Relaxed surfaces of Mn8CoNi3Al4 (P-43m)

Miller indices refer to the conventional cell with roughly a = 5.9 Å. A slab's termination, or an adsorbate's site, needn't be the most stable one. Unless it was free, the lattice is the bulk crystal's, which may come from another functional.

A (110) slab (12 Al, 3 Co, 24 Mn and 9 Ni atoms, net moment 9 μB), relaxed in r2SCAN with the first 16 atoms held:
48
Lattice="5.8913 0 0 0 8.3316 0 0 0 24.7025" pbc="T T F"
Al 1.471 0 11.312
Mn 4.413 0 11.322
Ni 0 2.083 11.314
Mn 2.946 2.083 11.314
Al 1.471 4.166 11.316
Mn 4.413 4.166 11.306
Ni 0 6.249 11.314
Mn 2.946 6.249 11.314
Mn 0 0 13.397
Co 2.946 0 13.397
Mn 1.478 2.075 13.397
Al 4.42 2.085 13.397
Mn 0 4.166 13.397
Ni 2.946 4.166 13.397
Al 4.42 6.247 13.397
Mn 1.478 6.257 13.397
Al 1.382 0 7.043
Mn 4.435 0 7.084
Mn 2.934 2.087 7.053
Al 1.37 4.166 7.089
Mn 4.431 4.166 7.133
Mn 2.934 6.245 7.053
Ni 0.027 2.074 7.322
Ni 0.027 6.258 7.322
Mn 0 0 9.207
Ni 2.951 0 9.232
Mn 1.519 2.084 9.239
Al 4.385 2.085 9.229
Mn 0.001 4.166 9.227
Co 2.933 4.166 9.233
Mn 1.519 6.247 9.239
Al 4.385 6.246 9.229
Al 1.435 0 15.474
Mn 4.459 0 15.467
Mn 2.947 2.072 15.485
Ni 5.887 2.091 15.48
Al 1.456 4.166 15.49
Mn 4.43 4.166 15.467
Ni 5.887 6.241 15.48
Mn 2.947 6.26 15.485
Ni 2.946 0 17.384
Co 3.009 4.166 17.449
Mn 1.507 2.106 17.598
Mn 5.86 4.166 17.64
Mn 1.507 6.225 17.598
Mn 0.023 0 17.665
Al 4.314 2.057 17.654
Al 4.314 6.274 17.654

A (100) slab (8 Al, 2 Co, 16 Mn and 6 Ni atoms, net moment 5.5 μB), relaxed in r2SCAN with the first 16 atoms held:
32
Lattice="5.8913 0 0 0 5.8913 0 0 0 24.5913" pbc="T T F"
Ni 0 0 10.086
Mn 2.946 0 10.086
Mn 0 2.946 10.086
Co 2.946 2.946 10.086
Mn 1.478 1.478 11.553
Al 4.42 1.471 11.56
Al 1.471 4.42 11.56
Mn 4.413 4.413 11.553
Mn 0 0 13.031
Ni 2.946 0 13.031
Ni 0 2.946 13.031
Mn 2.946 2.946 13.031
Al 1.471 1.471 14.503
Mn 4.413 1.478 14.51
Mn 1.478 4.413 14.51
Al 4.42 4.42 14.503
Mn 0 0 6.876
Mn 2.946 2.946 6.851
Ni 2.946 0 7.292
Ni 0 2.946 7.292
Al 1.478 1.478 8.564
Mn 4.405 1.486 8.569
Mn 1.486 4.405 8.569
Al 4.413 4.413 8.564
Ni 0 0 15.991
Mn 2.946 0 15.967
Mn 0 2.946 15.967
Co 2.946 2.946 16.01
Al 4.417 1.474 17.42
Al 1.474 4.417 17.42
Mn 1.475 1.475 17.51
Mn 4.416 4.416 17.51

A (210) slab (16 Al, 4 Co, 32 Mn and 12 Ni atoms, net moment 12.1 μB), relaxed in r2SCAN with the first 28 atoms held:
64
Lattice="5.8913 0 0 0 13.1734 0 0 0 24.8213" pbc="T T F"
Mn 0 2.635 10.435
Ni 2.946 2.635 10.435
Ni 0 9.221 10.435
Mn 2.946 9.221 10.435
Mn 1.478 4.618 11.097
Al 4.42 4.609 11.093
Al 1.471 11.197 11.096
Mn 4.413 11.2 11.086
Ni 0 0 11.753
Mn 2.946 0 11.753
Mn 0 6.587 11.753
Co 2.946 6.587 11.753
Al 1.471 1.977 12.409
Mn 4.413 1.973 12.419
Mn 1.478 8.555 12.409
Al 4.42 8.565 12.412
Ni 0 3.952 13.07
Mn 2.946 3.952 13.07
Mn 0 10.539 13.07
Ni 2.946 10.539 13.07
Al 1.471 5.927 13.731
Mn 4.413 5.931 13.721
Mn 1.478 12.522 13.731
Al 4.42 12.513 13.728
Mn 0 1.317 14.387
Co 2.946 1.317 14.387
Ni 0 7.904 14.387
Mn 2.946 7.904 14.387
Mn 4.421 12.424 7.156
Al 1.491 12.503 7.254
Mn 3.009 1.348 7.684
Mn 5.578 7.301 7.664
Ni 0 1.212 7.972
Ni 2.992 7.85 8.065
Mn 1.412 9.772 8.329
Al 1.406 3.301 8.414
Mn 4.469 3.308 8.387
Al 4.407 9.779 8.373
Mn 3.02 5.389 8.905
Co 2.93 11.748 9.11
Mn 5.863 11.786 9.124
Ni 0.004 5.234 9.209
Mn 1.529 0.619 9.773
Al 4.391 0.627 9.784
Al 1.401 7.251 9.768
Mn 4.45 7.259 9.894
Mn 1.518 3.266 14.948
Mn 4.443 9.916 15.047
Al 4.342 3.29 15.068
Al 1.456 9.9 15.057
Ni 2.939 5.303 15.619
Mn 2.916 11.929 15.691
Ni 5.88 11.974 15.711
Mn 0.09 5.148 15.943
Al 1.473 0.778 16.435
Al 4.344 7.222 16.417
Mn 1.527 7.268 16.422
Mn 4.34 0.793 16.484
Ni 0.05 2.695 16.773
Co 3.012 9.319 16.937
Mn 0.021 9.214 17.136
Mn 2.634 3.259 17.185
Al 4.437 11.267 17.608
Mn 1.503 11.29 17.679

A (111) slab (16 Al, 4 Co, 32 Mn and 12 Ni atoms, net moment 11.9 μB), relaxed in r2SCAN with the first 24 atoms held:
64
Lattice="8.3316 0 0 4.1658 7.2154 0 0 0 27.0449" pbc="T T F"
Co 4.166 2.405 11.401
Ni 8.332 2.405 11.401
Ni 6.249 6.013 11.401
Ni 10.414 6.013 11.401
Al 0 0 12.249
Al 6.251 3.609 12.253
Al 10.412 3.609 12.253
Al 8.332 7.213 12.253
Mn 2.083 1.203 13.102
Mn 6.249 1.203 13.102
Mn 4.166 4.81 13.102
Mn 8.332 4.81 13.102
Mn 4.166 2.405 13.943
Mn 8.332 2.396 13.956
Mn 6.241 6.017 13.956
Mn 10.422 6.017 13.956
Co 0 0 14.803
Ni 4.166 0 14.803
Ni 2.083 3.608 14.803
Ni 6.249 3.608 14.803
Al 2.085 1.204 15.654
Al 6.247 1.204 15.654
Al 4.166 4.808 15.654
Al 8.332 4.81 15.651
Mn 0 0 7.147
Mn 6.312 3.645 7.16
Mn 10.351 3.645 7.16
Mn 8.332 7.142 7.16
Ni 2.081 1.202 8.162
Ni 6.25 1.202 8.162
Ni 4.166 4.812 8.162
Co 8.332 4.81 8.17
Al 4.166 2.405 8.578
Al 8.332 2.412 8.609
Al 6.254 6.01 8.609
Al 10.409 6.01 8.609
Mn 0 0 9.679
Mn 4.166 0.009 9.691
Mn 2.091 3.603 9.691
Mn 6.241 3.603 9.691
Mn 2.088 1.205 10.603
Mn 6.244 1.205 10.603
Mn 4.166 4.805 10.603
Mn 8.332 4.81 10.595
Mn 4.166 2.405 16.413
Mn 8.332 2.407 16.46
Mn 6.25 6.012 16.46
Mn 10.413 6.012 16.46
Mn 0 0 17.335
Mn 6.25 3.608 17.349
Mn 10.413 3.608 17.349
Mn 8.332 7.214 17.349
Co 8.332 4.81 18.246
Ni 2.076 1.198 18.339
Ni 6.256 1.198 18.339
Ni 4.166 4.818 18.339
Al 4.166 2.405 18.909
Al 8.332 2.421 18.96
Al 6.262 6.005 18.96
Al 10.401 6.005 18.96
Mn 0 0 19.867
Mn 4.166 0.041 19.885
Mn 2.119 3.587 19.885
Mn 6.213 3.587 19.885
